Relaxed point defects in CaSc2TeO7 (Cmcm)

Each is one defect in a periodic cell, named by the atoms that it adds and removes. Nearby atoms may have rearranged, and its site needn't be the most stable one. Unless it was free, the lattice is the bulk crystal's, which may come from another functional.

One interstitial Cl atom (Ca6ClO42Sc12Te6, charge -1), loosely relaxed in r2SCAN:
67
Lattice="3.5815 -5.0426 -7.3226 3.5815 5.0426 -7.3226 7.1631 0 7.3226" pbc="T T T"
Cl 8.637 -0.145 -12.819
Ca 7.007 -0.073 -10.861
O 7.153 -1.61 -9.186
O 7.172 1.47 -9.169
Sc 5.331 2.414 -9.18
Sc 5.454 -2.673 -9.144
O 10.86 0.671 -9.097
O 4.926 -1.261 -7.56
O 9.353 -1.265 -7.556
O 5.975 -3.564 -7.253
Ca 7.159 0.004 -7.323
Te 10.725 -0.003 -7.314
O 4.933 1.295 -7.196
O 9.378 1.306 -7.098
O 3.547 -3.157 -5.453
Sc 5.341 -2.432 -5.481
Sc 9.009 -2.415 -5.489
O 7.191 -1.466 -5.497
O 10.687 -0.692 -5.489
O 3.548 -0.491 -5.502
O 7.141 1.658 -5.519
Sc 5.323 2.505 -5.524
Sc 8.864 2.692 -5.511
O 3.388 3.067 -5.506
O 4.954 1.297 -3.866
O 9.365 1.297 -3.927
O 12.092 1.265 -3.901
O 8.609 -3.697 -3.788
O 2.141 1.258 -3.803
O 5.986 -3.567 -3.724
Te 3.566 0.017 -3.661
Ca 7.148 0.004 -3.672
Te 10.707 -0.002 -3.671
Te 7.246 -5 -3.622
O 2.212 -1.296 -3.456
O 4.938 -1.27 -3.465
O 9.348 -1.275 -3.421
O 12.052 -1.304 -3.424
O 8.589 3.778 -3.368
O 5.929 3.803 -3.264
O 10.691 0.634 -1.857
O 3.666 0.653 -1.862
O 7.164 1.479 -1.86
O 10.727 -3.568 -1.788
Sc 5.47 -2.626 -1.84
Sc 8.872 -2.642 -1.829
O 7.175 -1.594 -1.814
Sc 5.311 2.398 -1.828
Sc 9.006 2.365 -1.838
O 10.746 3.389 -1.818
O 2.348 -1.257 -0.394
O 4.999 -1.26 -0.278
O 9.372 -1.315 -0.215
O 8.476 3.716 -0.224
Ca 10.58 4.942 -0.128
Te 3.657 0.047 -0.023
Ca 7.138 -0.013 -0.023
Te 10.708 0.006 -0.022
O 9.293 1.247 0.149
O 5.021 1.354 0.133
O 8.528 -3.806 0.326
Sc 8.976 -2.352 1.836
O 7.126 -1.478 1.832
O 4.067 -0.465 1.838
O 7.067 1.5 1.835
Sc 8.734 2.564 1.828
Ca 7.141 -0.01 3.671

One interstitial Cl atom (Ca6ClO42Sc12Te6, charge +1), loosely relaxed in r2SCAN:
67
Lattice="3.5815 -5.0426 -7.3226 3.5815 5.0426 -7.3226 7.1631 0 7.3226" pbc="T T T"
Cl 7.179 0.154 -12.813
Ca 7.218 -0.19 -10.422
O 10.779 0.678 -9.156
Sc 5.342 2.372 -9.215
Sc 5.449 -2.668 -9.106
O 7.207 1.519 -9.048
O 7.196 -1.727 -8.923
O 5.774 3.77 -7.615
O 4.962 -1.277 -7.534
O 9.457 -1.295 -7.531
Te 3.606 0.025 -7.325
Te 10.806 0.014 -7.328
Ca 7.223 0.044 -7.213
O 5.802 -3.731 -7.085
O 4.987 1.3 -7.113
O 9.426 1.283 -7.066
O 3.6 -3.147 -5.5
Sc 9.071 -2.401 -5.499
Sc 5.436 -2.298 -5.489
O 7.234 -1.462 -5.468
O 10.862 -0.665 -5.496
O 3.616 -0.585 -5.494
O 7.199 1.579 -5.462
Sc 5.524 2.619 -5.487
Sc 8.882 2.638 -5.489
O 3.605 3.219 -5.477
O 8.528 -3.758 -3.93
O 5.809 -3.713 -3.876
O 2.222 1.3 -3.88
O 9.417 1.269 -3.916
O 12.146 1.317 -3.901
O 4.986 1.304 -3.845
Te 7.152 -5.028 -3.661
Te 3.602 0.026 -3.662
Te 10.806 0.002 -3.668
Ca 7.204 0.001 -3.637
O 2.242 -1.274 -3.462
O 9.44 -1.294 -3.459
O 8.502 3.747 -3.461
O 4.972 -1.269 -3.438
O 12.18 -1.267 -3.368
O 5.788 3.775 -3.347
O 10.76 3.318 -2.064
O 10.744 -3.519 -1.943
Sc 9.026 2.342 -1.893
Sc 5.482 -2.601 -1.827
Sc 8.888 -2.6 -1.836
O 7.185 -1.584 -1.833
O 3.582 0.63 -1.822
O 10.775 0.632 -1.84
O 7.188 1.468 -1.831
Sc 5.348 2.339 -1.774
O 8.593 3.775 -0.307
O 4.929 -1.296 -0.208
O 9.394 -1.266 -0.22
Te 3.566 0.001 0.005
Ca 7.166 0.001 -0.027
O 8.561 -3.709 0.214
O 4.955 1.268 0.249
O 9.389 1.306 0.186
Sc 8.932 -2.296 1.822
O 7.133 -1.46 1.801
O 3.507 -0.668 1.832
O 7.171 1.583 1.796
Sc 8.85 2.621 1.811
Ca 7.146 0.047 3.546
Ca 7.173 -0.183 6.752

One interstitial Cl atom (Ca6ClO42Sc12Te6, charge +3), loosely relaxed in r2SCAN:
67
Lattice="3.5815 -5.0426 -7.3226 3.5815 5.0426 -7.3226 7.1631 0 7.3226" pbc="T T T"
Te 10.735 -0.001 -10.987
Ca 7.296 -0.109 -10.644
Sc 5.442 -2.591 -9.196
Sc 5.326 2.285 -9.231
O 7.169 -1.648 -9.061
O 10.779 0.665 -9.147
O 7.185 1.477 -9.108
O 9.391 -1.305 -7.563
O 5.88 3.661 -7.606
O 4.936 -1.323 -7.523
Te 3.576 -0.019 -7.309
Ca 7.169 0.003 -7.287
Te 10.711 0.013 -7.326
O 9.349 1.289 -7.093
O 5.752 -3.827 -7.047
O 4.924 1.283 -7.05
Cl 13.497 0.151 -5.89
Sc 5.403 -2.365 -5.5
Sc 9.001 -2.381 -5.502
O 7.128 -1.51 -5.487
O 3.565 -0.727 -5.484
O 10.682 -0.667 -5.5
O 7.175 1.573 -5.48
Sc 5.58 2.583 -5.494
Sc 8.868 2.638 -5.48
O 3.633 3.845 -5.469
O 3.47 -3.598 -5.29
O 2.242 1.311 -3.955
O 5.773 -3.766 -3.9
O 8.496 -3.744 -3.93
O 4.925 1.306 -3.908
O 9.349 1.275 -3.878
O 12.052 1.334 -3.904
Te 3.58 -0.002 -3.667
Te 10.728 -0.001 -3.67
Ca 7.168 -0.016 -3.624
O 12.142 -1.265 -3.478
O 2.191 -1.271 -3.442
O 4.936 -1.299 -3.437
O 9.379 -1.304 -3.443
O 5.796 3.736 -3.413
O 8.514 3.756 -3.439
O 10.757 3.288 -2.03
O 10.746 -3.5 -1.937
Sc 9 2.37 -1.869
Sc 5.46 -2.619 -1.809
Sc 8.861 -2.611 -1.842
O 7.163 -1.602 -1.844
O 3.525 0.638 -1.835
O 10.775 0.586 -1.822
O 7.155 1.488 -1.832
Sc 5.31 2.356 -1.805
Ca 0.407 -0.184 -0.663
O 4.981 -1.276 -0.22
O 9.352 -1.289 -0.194
O 8.573 3.814 -0.212
Ca 7.132 -0.008 -0.064
Te 3.597 -0.019 0.003
O 4.916 1.305 0.225
O 9.401 1.311 0.241
O 8.43 -3.65 0.333
O 7.105 -1.428 1.827
O 3.57 -0.694 1.829
O 7.118 1.59 1.793
Sc 8.739 2.555 1.82
Sc 8.858 -2.194 1.899
Ca 7.053 0.061 3.572

One interstitial Cl atom (Ca6ClO42Sc12Te6, atomic moments summing to 0.9 μB), loosely relaxed in r2SCAN:
67
Lattice="3.5815 -5.0426 -7.3226 3.5815 5.0426 -7.3226 7.1631 0 7.3226" pbc="T T T"
Cl 7.178 -0.773 -12.809
Ca 7.228 0.154 -10.564
O 10.784 0.701 -9.154
Sc 5.308 2.447 -9.174
Sc 5.48 -2.592 -9.148
O 7.193 -1.573 -9.074
O 7.222 1.654 -9.002
O 5.793 3.795 -7.585
O 4.936 -1.282 -7.534
O 9.425 -1.256 -7.526
Ca 7.214 0.022 -7.262
Te 10.805 0.029 -7.332
Te 3.599 0.056 -7.345
O 5.076 1.256 -7.272
O 5.781 -3.715 -7.124
O 9.448 1.321 -7.07
O 3.606 -3.262 -5.467
Sc 9.022 -2.356 -5.487
Sc 5.304 -2.333 -5.49
O 7.195 -1.47 -5.478
O 10.839 -0.638 -5.504
O 3.602 -0.526 -5.495
O 7.221 1.581 -5.484
O 3.606 2.115 -5.512
Sc 5.557 2.549 -5.501
Sc 8.934 2.681 -5.498
O 8.515 -3.726 -3.925
O 9.433 1.322 -3.926
O 12.165 1.328 -3.865
O 5.796 -3.708 -3.848
Te 7.156 -5.011 -3.654
Te 10.797 0.03 -3.684
O 2.138 1.265 -3.725
O 5.079 1.27 -3.728
Ca 7.191 0.019 -3.644
Te 3.609 0.059 -3.645
O 2.268 -1.274 -3.452
O 9.404 -1.246 -3.482
O 8.528 3.781 -3.467
O 4.955 -1.274 -3.442
O 12.153 -1.248 -3.401
O 5.802 3.796 -3.361
O 10.73 -3.394 -1.985
Sc 8.877 -2.565 -1.855
O 10.733 0.659 -1.869
Sc 9.037 2.388 -1.87
O 10.757 3.463 -1.92
Sc 5.493 -2.554 -1.805
O 7.187 -1.521 -1.83
O 3.635 0.66 -1.796
O 7.183 1.538 -1.832
Sc 5.332 2.392 -1.793
O 8.57 3.782 -0.292
O 9.42 -1.282 -0.224
O 4.964 -1.242 -0.18
Te 3.571 0.033 0.021
Ca 7.176 0.016 -0.02
O 9.286 1.258 0.06
O 8.589 -3.719 0.197
O 4.931 1.327 0.265
Sc 9.071 -2.332 1.822
O 7.179 -1.472 1.814
O 3.522 -0.635 1.84
O 7.149 1.58 1.813
Sc 8.816 2.545 1.825
Ca 7.159 0.027 3.592
Ca 7.169 0.135 6.888

One interstitial Cl atom (Ca6ClO42Sc12Te6, charge +2, atomic moments summing to 0.9 μB), loosely relaxed in r2SCAN:
67
Lattice="3.5815 -5.0426 -7.3226 3.5815 5.0426 -7.3226 7.1631 0 7.3226" pbc="T T T"
Cl 6.786 0.233 -12.798
Te 10.701 -0.006 -10.996
Ca 7.276 -0.223 -10.44
O 10.698 0.668 -9.175
Sc 5.316 2.35 -9.236
Sc 5.41 -2.663 -9.124
O 7.176 1.498 -9.075
O 7.167 -1.743 -8.921
O 5.764 3.721 -7.612
O 4.928 -1.297 -7.533
O 9.424 -1.31 -7.528
Te 10.766 0.015 -7.342
Ca 7.191 0.024 -7.233
O 5.729 -3.793 -7.075
O 4.949 1.291 -7.093
O 9.376 1.271 -7.069
O 3.606 3.438 -5.552
O 3.525 -3.187 -5.523
Sc 9.028 -2.393 -5.504
Sc 5.421 -2.316 -5.504
O 7.189 -1.488 -5.475
O 10.831 -0.668 -5.507
O 3.559 -0.63 -5.504
O 7.181 1.554 -5.464
Sc 5.555 2.575 -5.49
Sc 8.851 2.63 -5.494
O 5.734 -3.775 -3.933
O 8.477 -3.759 -3.937
O 2.229 1.329 -3.921
O 4.943 1.298 -3.877
O 9.374 1.262 -3.91
O 12.07 1.358 -3.92
Te 3.573 0.009 -3.682
Te 10.769 0.001 -3.676
Ca 7.18 -0.017 -3.635
O 2.187 -1.262 -3.477
O 4.936 -1.294 -3.46
O 9.417 -1.312 -3.474
O 8.483 3.744 -3.468
O 12.17 -1.253 -3.395
O 5.77 3.727 -3.386
O 10.737 3.317 -2.062
O 10.719 -3.532 -1.932
O 7.152 -1.598 -1.854
Sc 8.995 2.356 -1.894
Sc 5.45 -2.62 -1.829
Sc 8.851 -2.621 -1.842
O 3.543 0.619 -1.839
O 10.757 0.624 -1.84
O 7.161 1.469 -1.836
Sc 5.322 2.322 -1.769
O 8.576 3.799 -0.306
O 4.912 -1.306 -0.223
O 9.344 -1.252 -0.233
Ca 7.119 -0.006 -0.057
Te 3.536 -0.024 -0.01
Te 10.739 0.014 0
O 8.48 -3.661 0.196
O 4.903 1.263 0.245
O 9.389 1.331 0.203
Sc 8.84 -2.232 1.804
O 7.077 -1.435 1.79
O 3.493 -0.703 1.819
O 7.137 1.584 1.784
Sc 8.771 2.587 1.802
Ca 7.093 0.043 3.565
Ca 7.227 -0.212 6.783
